Relaxed surfaces of Y3Hf2N5 (P63/mmc)

Miller indices refer to the conventional cell with roughly a = 3.3 Å, c = 28.1 Å. A slab's termination, or an adsorbate's site, needn't be the most stable one. Unless it was free, the lattice is the bulk crystal's, which may come from another functional.

A (0001) slab with Y beyond the crystal's formula (Hf4N10Y7), relaxed in r2SCAN:
21
Lattice="3.3369 0 0 -1.6685 2.8898 0 0 0 43.0802" pbc="T T F"
Y 0 0 7.706
N 1.668 0.963 9.062
Y 0 1.927 10.487
N 0 0 12.062
Hf 1.668 0.963 13.184
N 0 1.927 14.589
Hf 1.668 0.963 15.997
N 0 0 17.139
Y 0 1.927 18.705
N 1.668 0.963 20.092
Y 0 0 21.54
N 0 1.927 22.988
Y 1.668 0.963 24.375
N 0 0 25.941
Hf 0 1.927 27.083
N 1.668 0.963 28.491
Hf 0 1.927 29.896
N 0 0 31.018
Y 1.668 0.963 32.593
N 0 1.927 34.018
Y 0 0 35.374

A (0001) slab with Hf2N3 beyond the crystal's formula (Hf6N13Y6), relaxed in r2SCAN:
25
Lattice="3.3369 0 0 -1.6685 2.8898 0 0 0 48.1537" pbc="T T F"
N 1.943 0.807 7.83
Hf 0.274 1.771 8.405
N 0.274 1.771 10.454
Hf 1.942 0.808 11.495
N -1.395 2.735 12.74
Y 0.272 1.772 14.312
N 1.94 0.809 15.669
Y -1.397 2.736 17.141
N 0.271 1.773 18.58
Y 1.939 0.81 19.964
N -1.399 2.737 21.539
Hf 0.27 1.774 22.675
N 1.935 0.811 24.077
Hf 0.264 1.774 25.478
N -1.404 2.737 26.615
Y 1.932 0.81 28.19
N 0.263 1.773 29.573
Y -1.406 2.736 31.013
N 1.931 0.809 32.485
Y 0.262 1.772 33.841
N -1.408 2.735 35.414
Hf 1.928 0.808 36.659
N 0.26 1.771 37.7
Hf 0.259 1.771 39.749
N 1.928 0.807 40.324

A (0001) slab with Hf2N3Y2 beyond the crystal's formula (Hf6N13Y8), relaxed in r2SCAN:
27
Lattice="3.3369 0 0 -1.6685 2.8898 0 0 0 51.3113" pbc="T T F"
Y 1.668 0.963 7.713
N 0 0 9.243
Hf 0 1.927 10.319
N 1.668 0.963 11.78
Hf 0 1.927 13.155
N 0 0 14.303
Y 1.668 0.963 15.883
N 0 1.927 17.258
Y 0 0 18.715
N 1.668 0.963 20.158
Y 0 1.927 21.545
N 0 0 23.116
Hf 1.668 0.963 24.253
N 0 1.927 25.656
Hf 1.668 0.963 27.058
N 0 0 28.195
Y 0 1.927 29.767
N 1.668 0.963 31.153
Y 0 0 32.596
N 0 1.927 34.053
Y 1.668 0.963 35.428
N 0 0 37.008
Hf 0 1.927 38.156
N 1.668 0.963 39.531
Hf 0 1.927 40.992
N 0 0 42.068
Y 1.668 0.963 43.599

A (0001) slab with N2Y3 beyond the crystal's formula (Hf4N12Y9), relaxed in r2SCAN:
25
Lattice="3.3369 0 0 -1.6685 2.8898 0 0 0 48.7392" pbc="T T F"
Y 0 1.927 7.664
N 1.668 0.963 9.006
Y 0 0 10.489
N 0 1.927 11.939
Y 1.668 0.963 13.3
N 0 0 14.89
Hf 0 1.927 16.025
N 1.668 0.963 17.421
Hf 0 1.927 18.825
N 0 0 19.964
Y 1.668 0.963 21.54
N 0 1.927 22.917
Y 0 0 24.37
N 1.668 0.963 25.822
Y 0 1.927 27.199
N 0 0 28.775
Hf 1.668 0.963 29.914
N 0 1.927 31.319
Hf 1.668 0.963 32.714
N 0 0 33.849
Y 0 1.927 35.439
N 1.668 0.963 36.8
Y 0 0 38.25
N 0 1.927 39.733
Y 1.668 0.963 41.076
